Relaxed structures: Fm-3m NbN(100) on Fm-3m CaSe(100)

9 cells of NbN(100) on 5 of CaSe(100), with [01-1] along [01-3]; the film is strained by +0.2% and +0.2% in the plane and +0.2% along its normal. The learned potential PET-MAD placed the film on the substrate, for up to three pairs of terminations. DFT then relaxed up to 6 Å on each side of the interface, with the rest of the substrate held and the rest of the film rigid, and the same atoms of each slab alone.

The interface (35 Ca, 54 N, 54 Nb and 35 Se atoms), relaxed in r2SCAN+rVV10:
178
Lattice="4.1864 8.3727 0 -8.3727 4.1864 0 0 0 44.8" pbc="T T F"
Se -2.093 2.092 6.507
Se -6.279 6.279 6.507
Se -2.093 6.279 6.507
Se 2.094 6.279 6.507
Se -2.093 10.465 6.507
Ca -8.372 4.185 6.619
Ca -4.186 4.185 6.619
Ca 0.001 4.185 6.619
Ca -4.186 8.372 6.619
Ca 0.001 8.372 6.619
Ca -2.093 2.093 9.473
Se -4.188 4.186 9.514
Se -0.002 4.186 9.514
Ca -6.279 6.279 9.473
Ca -2.093 6.279 9.473
Ca 2.094 6.279 9.473
Se -4.188 8.372 9.514
Se -0.002 8.372 9.514
Se 4.185 8.372 9.514
Ca -2.093 10.466 9.473
Ca 0 0 12.452
Se -2.093 2.093 12.452
Ca -4.186 4.186 12.452
Ca 0 4.186 12.452
Se -6.279 6.279 12.452
Se -2.093 6.28 12.452
Se 2.093 6.279 12.452
Ca -4.186 8.373 12.452
Ca 0 8.373 12.452
Se -2.093 10.466 12.452
Se 0 0 15.412
Ca -2.093 2.093 15.412
Se -4.186 4.186 15.412
Se 0 4.186 15.412
Ca -6.279 6.279 15.412
Ca -2.093 6.28 15.412
Ca 2.093 6.279 15.412
Se -4.186 8.373 15.412
Se 0 8.373 15.412
Ca -2.093 10.466 15.412
Ca 0 0 18.372
Se -2.093 2.093 18.372
Ca -4.186 4.186 18.372
Ca 0 4.186 18.372
Se -6.279 6.279 18.372
Se -2.093 6.28 18.372
Se 2.093 6.279 18.372
Ca -4.186 8.373 18.372
Ca 0 8.373 18.372
Se -2.093 10.466 18.372
Ca -2.072 2.083 21.33
Se -8.36 4.181 21.338
Se -4.185 4.181 21.283
Se -0.006 4.184 21.331
Ca -6.293 6.28 21.334
Ca -2.089 6.294 21.326
Ca 2.094 6.279 21.307
Se -4.189 8.363 21.333
Se 0.002 8.381 21.33
Ca -2.098 10.447 21.332
Ca -4.18 4.192 24.112
Se 2.084 6.274 24.188
Ca -0.097 0.061 24.321
Se -2.08 2.154 24.314
Ca 0.083 4.1 24.294
Se -6.274 6.21 24.333
Se -2.161 6.279 24.296
Ca -0.067 8.272 24.298
Ca -4.104 8.458 24.305
Se -2.025 10.46 24.331
N -0.525 7.738 26.842
N -0.536 0.482 26.869
N 0.597 3.541 26.884
N -3.605 8.856 26.855
N -3.482 2.023 27.225
Nb -1.32 2.547 27.191
N -2.073 4.782 27.191
Nb -6.978 5.654 27.218
Nb -2.589 6.948 27.182
Nb -1.532 9.669 27.191
N -6.212 3.442 27.285
Nb 0.002 5.663 27.324
N -4.828 6.168 27.263
N 2.129 6.193 27.276
Nb -5.704 8.192 27.325
Nb 1.567 8.324 27.324
Nb -4.041 10.937 27.322
Nb -4.105 4.064 27.459
Nb -0.703 0.659 29.2
Nb 0.8 3.348 29.201
Nb -0.7 7.551 29.169
Nb -3.405 9.034 29.173
N -2.827 6.902 29.323
N -1.254 9.64 29.328
Nb -3.4 2.112 29.404
N -1.279 2.752 29.35
Nb -2.119 4.751 29.364
N -6.978 5.386 29.364
N -0.005 5.406 29.37
Nb -4.98 6.275 29.437
N -5.5 8.411 29.377
N 1.368 8.366 29.377
N -4.24 11.123 29.39
Nb -6.309 3.28 29.472
N -4.276 4.173 29.476
Nb 2.036 6.26 29.473
N -0.722 7.673 31.431
N -3.522 8.903 31.434
N -0.664 0.617 31.539
N 0.629 3.475 31.461
N -1.89 4.906 31.548
N -3.516 1.822 31.577
Nb -1.49 2.759 31.593
N -6.104 3.577 31.613
Nb -3.905 4.006 31.583
Nb 0.176 5.633 31.581
Nb -6.848 5.666 31.581
N -4.693 6.053 31.591
N 2.349 6.085 31.617
Nb -2.694 6.921 31.587
Nb -5.575 8.092 31.572
Nb 1.382 8.094 31.58
Nb -1.505 9.77 31.57
Nb -3.942 11.011 31.6
Nb -0.66 0.608 33.729
Nb -3.451 2.003 33.729
N -1.357 2.701 33.729
Nb -6.242 3.399 33.729
Nb 0.736 3.399 33.729
N -4.148 4.097 33.729
Nb -2.055 4.794 33.729
N -6.939 5.492 33.729
N 0.038 5.492 33.729
Nb -4.846 6.19 33.729
Nb 2.131 6.19 33.729
N -2.753 6.888 33.729
Nb -0.66 7.585 33.729
N -5.544 8.283 33.729
N 1.433 8.283 33.729
Nb -3.451 8.981 33.729
N -1.357 9.678 33.729
N -4.148 11.074 33.729
N -0.653 0.614 35.891
N -3.444 2.01 35.891
N -6.235 3.405 35.891
N 0.742 3.405 35.891
N -2.049 4.801 35.891
N -4.84 6.196 35.891
N 2.138 6.196 35.891
N -0.653 7.591 35.891
N -3.444 8.987 35.891
Nb -1.351 2.709 36.077
Nb -4.142 4.104 36.077
Nb -6.933 5.5 36.077
Nb 0.044 5.5 36.077
Nb -2.747 6.895 36.077
Nb -5.537 8.291 36.077
Nb 1.44 8.291 36.077
Nb -1.351 9.686 36.077
Nb -4.142 11.082 36.077
Nb -0.658 0.611 37.999
Nb -3.449 2.006 37.999
Nb -6.24 3.402 37.999
Nb 0.737 3.402 37.999
Nb -2.054 4.797 37.999
Nb -4.845 6.193 37.999
Nb 2.133 6.193 37.999
Nb -0.658 7.588 37.999
Nb -3.449 8.984 37.999
N -1.354 2.704 38.274
N -4.145 4.099 38.274
N -6.936 5.495 38.274
N 0.041 5.495 38.274
N -2.75 6.89 38.274
N -5.541 8.286 38.274
N 1.436 8.286 38.274
N -1.354 9.681 38.274
N -4.145 11.076 38.274

The strained slab of Fm-3m NbN(100) alone (54 N and 54 Nb atoms), relaxed in r2SCAN+rVV10:
108
Lattice="4.1864 8.3727 0 -8.3727 4.1864 0 0 0 25.6" pbc="T T F"
N -0.389 0.621 7.067
N -3.18 2.013 7.058
N -5.976 3.408 7.069
N 1.001 3.409 7.068
N -1.785 4.808 7.066
N -4.576 6.2 7.057
N 2.402 6.2 7.057
N -0.394 7.595 7.069
N -3.18 8.993 7.067
Nb -1.093 2.716 7.409
Nb -3.875 4.104 7.409
Nb -6.656 5.506 7.41
Nb 0.321 5.508 7.409
Nb -2.489 6.901 7.409
Nb -5.271 8.29 7.409
Nb 1.708 8.289 7.409
Nb -1.073 9.693 7.41
Nb -3.883 11.086 7.409
Nb -0.493 0.581 9.354
Nb -3.29 1.985 9.356
Nb -6.085 3.379 9.359
Nb 0.892 3.379 9.359
Nb -1.888 4.767 9.353
Nb -4.684 6.172 9.355
Nb 2.292 6.171 9.356
Nb -0.503 7.565 9.359
Nb -3.284 8.954 9.354
N -1.206 2.671 9.536
N -3.995 4.075 9.535
N -6.786 5.471 9.535
N 0.191 5.471 9.535
N -2.601 6.858 9.536
N -5.39 8.261 9.535
N 1.587 8.261 9.535
N -1.205 9.657 9.536
N -3.997 11.044 9.537
N -0.41 0.617 11.599
N -3.204 2.012 11.6
N -5.995 3.406 11.602
N 0.982 3.406 11.602
N -1.805 4.803 11.598
N -4.599 6.198 11.6
N 2.378 6.198 11.6
N -0.413 7.593 11.602
N -3.2 8.99 11.599
Nb -1.088 2.723 11.839
Nb -3.874 4.114 11.839
Nb -6.668 5.506 11.838
Nb 0.309 5.506 11.838
Nb -2.483 6.91 11.839
Nb -5.27 8.3 11.839
Nb 1.707 8.3 11.839
Nb -1.086 9.692 11.839
Nb -3.879 11.097 11.839
Nb -0.799 0.481 13.897
Nb -3.59 1.877 13.897
N -1.496 2.574 13.897
Nb -6.381 3.272 13.897
Nb 0.597 3.272 13.897
N -4.287 3.97 13.897
Nb -2.194 4.668 13.897
N -7.078 5.365 13.897
N -0.101 5.365 13.897
Nb -4.985 6.063 13.897
Nb 1.992 6.063 13.897
N -2.892 6.761 13.897
Nb -0.799 7.459 13.897
N -5.683 8.156 13.897
N 1.295 8.156 13.897
Nb -3.59 8.854 13.897
N -1.496 9.552 13.897
N -4.287 10.947 13.897
N -0.792 0.487 16.059
N -3.583 1.883 16.059
N -6.374 3.278 16.059
N 0.603 3.278 16.059
N -2.188 4.674 16.059
N -4.979 6.069 16.059
N 1.999 6.069 16.059
N -0.792 7.465 16.059
N -3.583 8.86 16.059
Nb -1.49 2.582 16.245
Nb -4.281 3.977 16.245
Nb -7.072 5.373 16.245
Nb -0.095 5.373 16.245
Nb -2.885 6.768 16.245
Nb -5.676 8.164 16.245
Nb 1.301 8.164 16.245
Nb -1.49 9.559 16.245
Nb -4.281 10.955 16.245
Nb -0.797 0.484 18.167
Nb -3.588 1.88 18.167
Nb -6.379 3.275 18.167
Nb 0.598 3.275 18.167
Nb -2.193 4.671 18.167
Nb -4.984 6.066 18.167
Nb 1.994 6.066 18.167
Nb -0.797 7.462 18.167
Nb -3.588 8.857 18.167
N -1.493 2.577 18.442
N -4.284 3.972 18.442
N -7.075 5.368 18.442
N -0.098 5.368 18.442
N -2.889 6.763 18.442
N -5.68 8.159 18.442
N 1.298 8.159 18.442
N -1.493 9.554 18.442
N -4.284 10.95 18.442
